Relaxed structures: P-421c Pd4Se(100) on Pmc21 InGaN2(010) [wurtzite (10-10)]

2 cells of Pd4Se(100) on 3 of InGaN2(010), with [001] along [001]; the film is strained by −4.0% and −4.6% in the plane and +5.8% along its normal. The learned potential PET-MAD placed the film on the substrate, for up to three pairs of terminations. DFT then relaxed up to 6 Å on each side of the interface, with the rest of the substrate held and the rest of the film rigid, and the same atoms of each slab alone.

The interface (24 Ga, 24 In, 48 N, 40 Pd and 10 Se atoms), relaxed in r2SCAN+rVV10:
146
Lattice="0 5.4497 0 -10.0234 0 0 0 0 50.4" pbc="T T F"
N -10.022 3.218 7.105
N -6.681 3.218 7.105
N -3.34 3.218 7.105
In -6.683 5.247 7.331
In -3.342 5.247 7.331
In -0.001 5.247 7.331
Ga -8.351 2.714 7.944
Ga -5.01 2.714 7.944
Ga -1.669 2.714 7.944
N -8.354 0.776 8.145
N -5.013 0.776 8.145
N -1.672 0.776 8.145
N -8.353 3.503 9.797
N -5.012 3.503 9.797
N -1.671 3.503 9.797
Ga -8.353 5.433 9.969
Ga -5.011 5.433 9.969
Ga -1.67 5.433 9.969
N -6.682 0.567 10.821
N -3.341 0.567 10.821
N 0 0.567 10.821
In -6.682 2.741 10.866
In -3.341 2.741 10.866
In 0 2.741 10.866
In -6.682 5.449 12.902
In -3.341 5.449 12.902
In 0 5.449 12.902
N -6.682 3.278 12.968
N -3.341 3.278 12.968
N 0 3.278 12.968
Ga -8.353 2.717 13.877
Ga -5.012 2.717 13.877
Ga -1.671 2.717 13.877
N -8.353 0.774 13.976
N -5.012 0.774 13.976
N -1.671 0.774 13.976
N -8.353 3.499 15.654
N -5.012 3.499 15.654
N -1.671 3.499 15.654
Ga -8.353 5.442 15.752
Ga -5.012 5.442 15.752
Ga -1.671 5.442 15.752
N -6.682 0.553 16.661
N -3.341 0.553 16.661
N 0 0.553 16.661
In -6.682 2.724 16.727
In -3.341 2.724 16.727
In 0 2.724 16.727
N -6.682 3.278 18.817
N -3.341 3.278 18.817
N 0 3.278 18.817
In -6.682 5.449 18.751
In -3.341 5.449 18.751
In 0 5.449 18.751
Ga -8.353 2.717 19.726
Ga -5.012 2.717 19.726
Ga -1.671 2.717 19.726
N -8.353 0.774 19.825
N -5.012 0.774 19.825
N -1.671 0.774 19.825
N -8.353 3.499 21.502
N -5.012 3.499 21.502
N -1.671 3.499 21.502
Ga -8.353 5.442 21.601
Ga -5.012 5.442 21.601
Ga -1.671 5.442 21.601
N -6.682 0.553 22.51
N -3.341 0.553 22.51
N 0 0.553 22.51
In -6.682 2.724 22.576
In -3.341 2.724 22.576
In 0 2.724 22.576
In -10.017 5.446 24.584
In -6.666 5.447 24.594
In -3.362 5.446 24.59
N -10.021 3.281 24.668
N -6.674 3.281 24.67
N -3.357 3.281 24.669
N -8.342 0.785 25.628
N -1.677 0.786 25.598
Ga -8.344 2.723 25.578
Ga -5.016 2.717 25.602
Ga -1.68 2.72 25.563
N -5.014 0.777 25.686
N -1.695 3.522 27.333
Ga -8.341 0.021 27.401
Ga -1.684 0.024 27.37
N -8.335 3.518 27.35
N -5.021 3.513 27.383
Ga -5.006 0.013 27.481
N -0.017 0.65 28.152
N -6.687 0.612 28.288
N -3.316 0.621 28.251
In -0.013 2.803 28.441
In -6.68 2.794 28.537
In -3.354 2.782 28.509
Pd -9.954 5.341 30.039
Pd -2.807 5.269 30.096
Pd -7.109 5.312 30.166
Pd -2.57 2.292 31.034
Pd -9.966 2.42 31.075
Pd -7.302 2.383 31.127
Pd -4.978 3.784 31.092
Pd -4.952 1.084 31.284
Se -8.668 4.333 31.85
Se -2.871 4.315 32.295
Pd -0.951 0.322 32.538
Pd -6.667 5.293 32.938
Pd -6.116 2.646 33.541
Pd -3.452 1.307 33.583
Pd -8.639 1.728 33.569
Pd -1.279 2.938 33.563
Pd -9.087 4.336 34.261
Pd -4.039 4.084 34.356
Se -5.434 0.76 34.898
Se -0.432 0.885 34.928
Pd -6.831 4.366 35.694
Pd -1.773 4.44 35.774
Pd -7.357 1.639 36.221
Pd -2.345 1.639 36.221
Pd -9.864 2.697 36.469
Pd -4.852 2.697 36.469
Pd -9.354 5.426 37.016
Pd -4.343 5.426 37.016
Se -7.983 3.53 37.736
Se -2.971 3.53 37.736
Pd -6.602 5.422 38.462
Pd -1.59 5.422 38.462
Pd -6.091 2.712 38.994
Pd -1.079 2.712 38.994
Pd -8.607 1.638 39.247
Pd -3.595 1.638 39.247
Pd -9.078 4.376 39.768
Pd -4.066 4.376 39.768
Se -5.515 0.83 40.516
Se -0.503 0.83 40.516
Pd -6.81 4.353 41.308
Pd -1.798 4.353 41.308
Pd -7.332 1.65 41.847
Pd -2.321 1.65 41.847
Pd -9.806 2.65 42.048
Pd -4.794 2.65 42.048
Pd -9.312 5.344 42.421
Pd -4.301 5.344 42.421
Se -7.937 3.539 43.322
Se -2.925 3.539 43.322

The strained slab of P-421c Pd4Se(100) alone (40 Pd and 10 Se atoms), relaxed in r2SCAN+rVV10:
50
Lattice="0 5.4497 0 -10.0234 0 0 0 0 26.88" pbc="T T F"
Pd -6.839 4.535 6.894
Pd -1.831 4.528 6.894
Pd -7.313 1.676 7.618
Pd -2.296 1.671 7.614
Pd -9.908 2.714 7.657
Pd -4.896 2.708 7.65
Pd -9.474 0.049 7.769
Pd -4.456 0.043 7.77
Se -8.065 3.747 8.745
Se -3.055 3.737 8.747
Pd -6.456 5.442 9.576
Pd -1.448 5.437 9.577
Pd -8.668 1.549 10.175
Pd -3.659 1.549 10.171
Pd -6.219 2.745 10.152
Pd -1.208 2.741 10.155
Pd -9.088 4.282 10.919
Pd -4.077 4.284 10.92
Se -5.435 0.859 11.621
Se -0.424 0.857 11.621
Pd -6.82 4.425 12.347
Pd -1.809 4.425 12.348
Pd -7.355 1.686 12.867
Pd -2.343 1.686 12.867
Pd -9.862 2.743 13.116
Pd -4.85 2.743 13.116
Pd -9.352 0.023 13.663
Pd -4.341 0.023 13.663
Se -7.981 3.576 14.383
Se -2.969 3.576 14.383
Pd -6.6 0.019 15.109
Pd -1.588 0.019 15.109
Pd -6.089 2.759 15.64
Pd -1.077 2.759 15.64
Pd -8.605 1.685 15.893
Pd -3.593 1.685 15.893
Pd -9.076 4.423 16.415
Pd -4.064 4.423 16.415
Se -5.513 0.877 17.163
Se -0.501 0.877 17.163
Pd -6.808 4.399 17.955
Pd -1.796 4.399 17.955
Pd -7.33 1.697 18.494
Pd -2.318 1.697 18.494
Pd -9.803 2.696 18.695
Pd -4.792 2.696 18.695
Pd -9.31 5.39 19.068
Pd -4.299 5.39 19.068
Se -7.935 3.586 19.969
Se -2.923 3.586 19.969

The interface (24 Ga, 24 In, 48 N, 40 Pd and 10 Se atoms), relaxed in r2SCAN+rVV10:
146
Lattice="0 5.4497 0 -10.0234 0 0 0 0 50.4" pbc="T T F"
N -8.353 3.511 7.033
N -5.012 3.511 7.033
N -1.671 3.511 7.033
Ga -8.356 5.277 7.399
Ga -5.015 5.277 7.399
Ga -1.673 5.277 7.399
N -6.685 0.595 7.982
N -3.344 0.595 7.982
N -0.003 0.595 7.982
In -6.681 2.744 7.98
In -3.34 2.744 7.98
In 0.001 2.744 7.98
N -6.684 3.261 10.144
N -3.343 3.261 10.144
N -0.002 3.261 10.144
In -6.685 5.421 10.134
In -3.344 5.421 10.134
In -0.003 5.421 10.134
Ga -8.354 2.728 11.046
Ga -5.013 2.728 11.046
Ga -1.671 2.728 11.046
N -8.355 0.78 11.156
N -5.014 0.78 11.156
N -1.673 0.78 11.156
N -8.353 3.499 12.835
N -5.012 3.499 12.835
N -1.671 3.499 12.835
Ga -8.353 5.442 12.934
Ga -5.012 5.442 12.934
Ga -1.671 5.442 12.934
N -6.682 0.553 13.843
N -3.341 0.553 13.843
N 0 0.553 13.843
In -6.682 2.724 13.909
In -3.341 2.724 13.909
In 0 2.724 13.909
In -6.682 5.449 15.932
In -3.341 5.449 15.932
In 0 5.449 15.932
N -6.682 3.278 15.998
N -3.341 3.278 15.998
N 0 3.278 15.998
Ga -8.353 2.717 16.907
Ga -5.012 2.717 16.907
Ga -1.671 2.717 16.907
N -8.353 0.774 17.006
N -5.012 0.774 17.006
N -1.671 0.774 17.006
N -8.353 3.499 18.684
N -5.012 3.499 18.684
N -1.671 3.499 18.684
Ga -8.353 5.442 18.782
Ga -5.012 5.442 18.782
Ga -1.671 5.442 18.782
N -6.682 0.553 19.691
N -3.341 0.553 19.691
N 0 0.553 19.691
In -6.682 2.724 19.757
In -3.341 2.724 19.757
In 0 2.724 19.757
N -6.682 3.278 21.847
N -3.341 3.278 21.847
N 0 3.278 21.847
In -6.682 5.449 21.781
In -3.341 5.449 21.781
In 0 5.449 21.781
Ga -8.353 2.717 22.756
Ga -5.012 2.717 22.756
Ga -1.671 2.717 22.756
N -8.353 0.774 22.854
N -5.012 0.774 22.854
N -1.671 0.774 22.854
N -8.343 3.506 24.525
N -5.011 3.503 24.528
N -1.685 3.501 24.532
Ga -8.351 5.447 24.622
Ga -5.004 5.445 24.629
Ga -1.681 5.445 24.634
N -10.019 0.56 25.496
N -6.674 0.564 25.535
N -3.354 0.55 25.557
In -10.021 2.718 25.571
In -6.677 2.733 25.603
In -3.352 2.718 25.612
In -10.014 0.021 27.593
In -6.681 0.036 27.622
N -10.018 3.322 27.646
In -3.385 0.006 27.68
N -6.666 3.317 27.698
N -3.381 3.29 27.715
Ga -1.666 2.766 28.542
N -1.661 0.837 28.561
N -8.365 0.878 28.567
Ga -8.358 2.776 28.591
Ga -5.025 2.756 28.7
N -5.019 0.798 28.825
Pd -1.484 4.947 30.229
Pd -6.209 4.994 30.308
Pd -8.758 0.82 30.594
Pd -3.817 0.967 30.747
Pd -1.261 2.103 30.889
Pd -6.367 2.151 30.875
Pd -8.982 3.591 30.906
Pd -4.001 3.652 31.005
Se -7.027 3.944 32.302
Se -1.968 3.899 32.32
Pd -0.224 0.205 32.778
Pd -5.33 0.226 32.876
Pd -2.671 1.631 33.309
Pd -7.677 1.683 33.365
Pd -0.135 2.933 33.53
Pd -5.157 2.955 33.52
Pd -8.094 4.518 34.364
Pd -3.071 4.5 34.367
Se -9.429 1.064 34.978
Se -4.404 1.073 34.986
Pd -5.784 4.627 35.728
Pd -0.77 4.625 35.728
Pd -6.335 1.877 36.249
Pd -1.323 1.877 36.249
Pd -8.841 2.934 36.497
Pd -3.83 2.934 36.497
Pd -8.332 0.214 37.044
Pd -3.32 0.214 37.044
Se -6.961 3.767 37.764
Se -1.949 3.767 37.764
Pd -5.579 0.21 38.49
Pd -0.568 0.21 38.49
Pd -5.068 2.949 39.022
Pd -0.056 2.949 39.022
Pd -7.585 1.875 39.275
Pd -2.573 1.875 39.275
Pd -8.055 4.613 39.796
Pd -3.044 4.613 39.796
Se -9.504 1.067 40.544
Se -4.493 1.067 40.544
Pd -5.787 4.59 41.336
Pd -0.776 4.59 41.336
Pd -6.31 1.887 41.875
Pd -1.298 1.887 41.875
Pd -8.783 2.887 42.076
Pd -3.771 2.887 42.076
Pd -8.29 0.131 42.449
Pd -3.278 0.131 42.449
Se -6.915 3.777 43.35
Se -1.903 3.777 43.35

The interface (24 Ga, 24 In, 48 N, 40 Pd and 10 Se atoms), relaxed in r2SCAN+rVV10:
146
Lattice="0 5.4497 0 -10.0234 0 0 0 0 50.4" pbc="T T F"
N -10.022 3.218 7.237
N -6.681 3.218 7.237
N -3.34 3.218 7.237
In -6.683 5.247 7.463
In -3.342 5.247 7.463
In -0.001 5.247 7.463
Ga -8.351 2.714 8.075
Ga -5.01 2.714 8.075
Ga -1.669 2.714 8.075
N -8.354 0.776 8.277
N -5.013 0.776 8.277
N -1.672 0.776 8.277
N -8.353 3.503 9.928
N -5.012 3.503 9.928
N -1.671 3.503 9.928
Ga -8.353 5.433 10.1
Ga -5.011 5.433 10.1
Ga -1.67 5.433 10.1
N -6.682 0.567 10.953
N -3.341 0.567 10.953
N 0 0.567 10.953
In -6.682 2.741 10.998
In -3.341 2.741 10.998
In 0 2.741 10.998
In -6.682 5.449 13.034
In -3.341 5.449 13.034
In 0 5.449 13.034
N -6.682 3.278 13.1
N -3.341 3.278 13.1
N 0 3.278 13.1
Ga -8.353 2.717 14.009
Ga -5.012 2.717 14.009
Ga -1.671 2.717 14.009
N -8.353 0.774 14.108
N -5.012 0.774 14.108
N -1.671 0.774 14.108
N -8.353 3.499 15.785
N -5.012 3.499 15.785
N -1.671 3.499 15.785
Ga -8.353 5.442 15.884
Ga -5.012 5.442 15.884
Ga -1.671 5.442 15.884
N -6.682 0.553 16.793
N -3.341 0.553 16.793
N 0 0.553 16.793
In -6.682 2.724 16.859
In -3.341 2.724 16.859
In 0 2.724 16.859
N -6.682 3.278 18.949
N -3.341 3.278 18.949
N 0 3.278 18.949
In -6.682 5.449 18.883
In -3.341 5.449 18.883
In 0 5.449 18.883
Ga -8.353 2.717 19.857
Ga -5.012 2.717 19.857
Ga -1.671 2.717 19.857
N -8.353 0.774 19.956
N -5.012 0.774 19.956
N -1.671 0.774 19.956
N -8.353 3.499 21.634
N -5.012 3.499 21.634
N -1.671 3.499 21.634
Ga -8.353 5.442 21.733
Ga -5.012 5.442 21.733
Ga -1.671 5.442 21.733
N -6.682 0.553 22.642
N -3.341 0.553 22.642
N 0 0.553 22.642
In -6.682 2.724 22.707
In -3.341 2.724 22.707
In 0 2.724 22.707
In -9.999 5.431 24.706
In -6.694 5.447 24.734
In -3.37 5.447 24.72
N -10.013 3.271 24.796
N -6.698 3.275 24.816
N -3.355 3.278 24.802
N -1.655 0.777 25.705
Ga -8.364 2.71 25.737
Ga -5.022 2.717 25.731
Ga -1.67 2.711 25.68
N -8.368 0.768 25.822
N -5.032 0.776 25.796
N -1.651 3.505 27.443
Ga -1.703 5.439 27.445
N -8.387 3.495 27.529
N -5.026 3.518 27.511
Ga -5.026 0.027 27.599
Ga -8.322 5.434 27.592
N -3.305 0.658 28.258
N -0.035 0.547 28.403
N -6.706 0.617 28.441
In -6.703 2.769 28.632
In -3.32 2.808 28.601
In -0.036 2.793 28.681
Se -0.395 0.078 30.263
Pd -2.779 0.697 30.307
Pd -6.915 0.706 30.589
Se -4.998 4.641 30.575
Pd -1.729 3.481 30.92
Pd -9.439 2.138 31.282
Pd -6.976 3.427 31.28
Pd -4.516 2.356 31.542
Pd -9.098 4.781 32.185
Pd -3.687 4.835 32.525
Se -2.469 1.576 32.679
Se -7.624 1.469 32.846
Pd -6.188 5.051 33.517
Pd -1.266 5.14 33.752
Pd -0.574 2.455 33.873
Pd -5.653 2.311 34.073
Pd -8.131 3.384 34.398
Pd -3.093 3.175 34.532
Pd -8.724 0.661 34.909
Pd -3.722 0.604 35.01
Se -5.056 4.173 35.62
Se -0.013 4.185 35.664
Pd -6.418 0.661 36.388
Pd -1.406 0.661 36.388
Pd -6.926 3.382 36.934
Pd -1.914 3.382 36.934
Pd -9.432 2.324 37.182
Pd -4.421 2.324 37.182
Pd -8.923 5.044 37.73
Pd -3.912 5.044 37.73
Se -7.515 1.472 38.426
Se -2.503 1.472 38.426
Pd -6.159 4.92 39.168
Pd -1.147 4.92 39.168
Pd -5.775 2.166 39.909
Pd -0.763 2.166 39.909
Pd -8.33 3.345 39.861
Pd -3.318 3.345 39.861
Pd -8.563 0.586 40.463
Pd -3.552 0.586 40.463
Se -5.143 4.298 41.326
Se -0.131 4.298 41.326
Pd -6.55 0.637 42.275
Pd -1.538 0.637 42.275
Pd -7.039 3.294 42.35
Pd -2.027 3.294 42.35
Pd -9.41 2.246 42.475
Pd -4.398 2.246 42.475
Pd -8.923 5.135 43.158
Pd -3.911 5.135 43.158

The strained slab of P-421c Pd4Se(100) alone (40 Pd and 10 Se atoms), relaxed in r2SCAN+rVV10:
50
Lattice="0 5.4497 0 -10.0234 0 0 0 0 26.88" pbc="T T F"
Se -9.962 4.196 6.951
Se -4.948 4.196 6.952
Pd -6.33 0.582 7.778
Pd -1.318 0.584 7.778
Pd -6.927 3.358 8.142
Pd -1.916 3.359 8.141
Pd -9.477 2.383 8.535
Pd -4.465 2.382 8.535
Pd -8.894 5.056 8.973
Pd -3.883 5.055 8.976
Se -7.548 1.518 9.67
Se -2.535 1.517 9.671
Pd -6.157 5.024 10.453
Pd -1.144 5.023 10.452
Pd -5.688 2.292 11.043
Pd -0.676 2.291 11.043
Pd -8.181 3.379 11.216
Pd -3.168 3.379 11.217
Pd -8.667 0.661 11.763
Pd -3.655 0.661 11.763
Se -5.036 4.215 12.504
Se -0.024 4.215 12.504
Pd -6.417 0.655 13.219
Pd -1.405 0.655 13.219
Pd -6.925 3.376 13.764
Pd -1.913 3.376 13.764
Pd -9.432 2.318 14.013
Pd -4.42 2.318 14.013
Pd -8.922 5.039 14.56
Pd -3.911 5.039 14.56
Se -7.514 1.466 15.256
Se -2.502 1.466 15.256
Pd -6.158 4.915 15.999
Pd -1.146 4.915 15.999
Pd -5.774 2.16 16.74
Pd -0.762 2.16 16.74
Pd -8.329 3.339 16.692
Pd -3.317 3.339 16.692
Pd -8.563 0.58 17.293
Pd -3.551 0.58 17.293
Se -5.142 4.292 18.156
Se -0.13 4.292 18.156
Pd -6.549 0.631 19.105
Pd -1.538 0.631 19.105
Pd -7.038 3.288 19.181
Pd -2.027 3.288 19.181
Pd -9.409 2.24 19.306
Pd -4.397 2.24 19.306
Pd -8.922 5.129 19.989
Pd -3.91 5.129 19.989
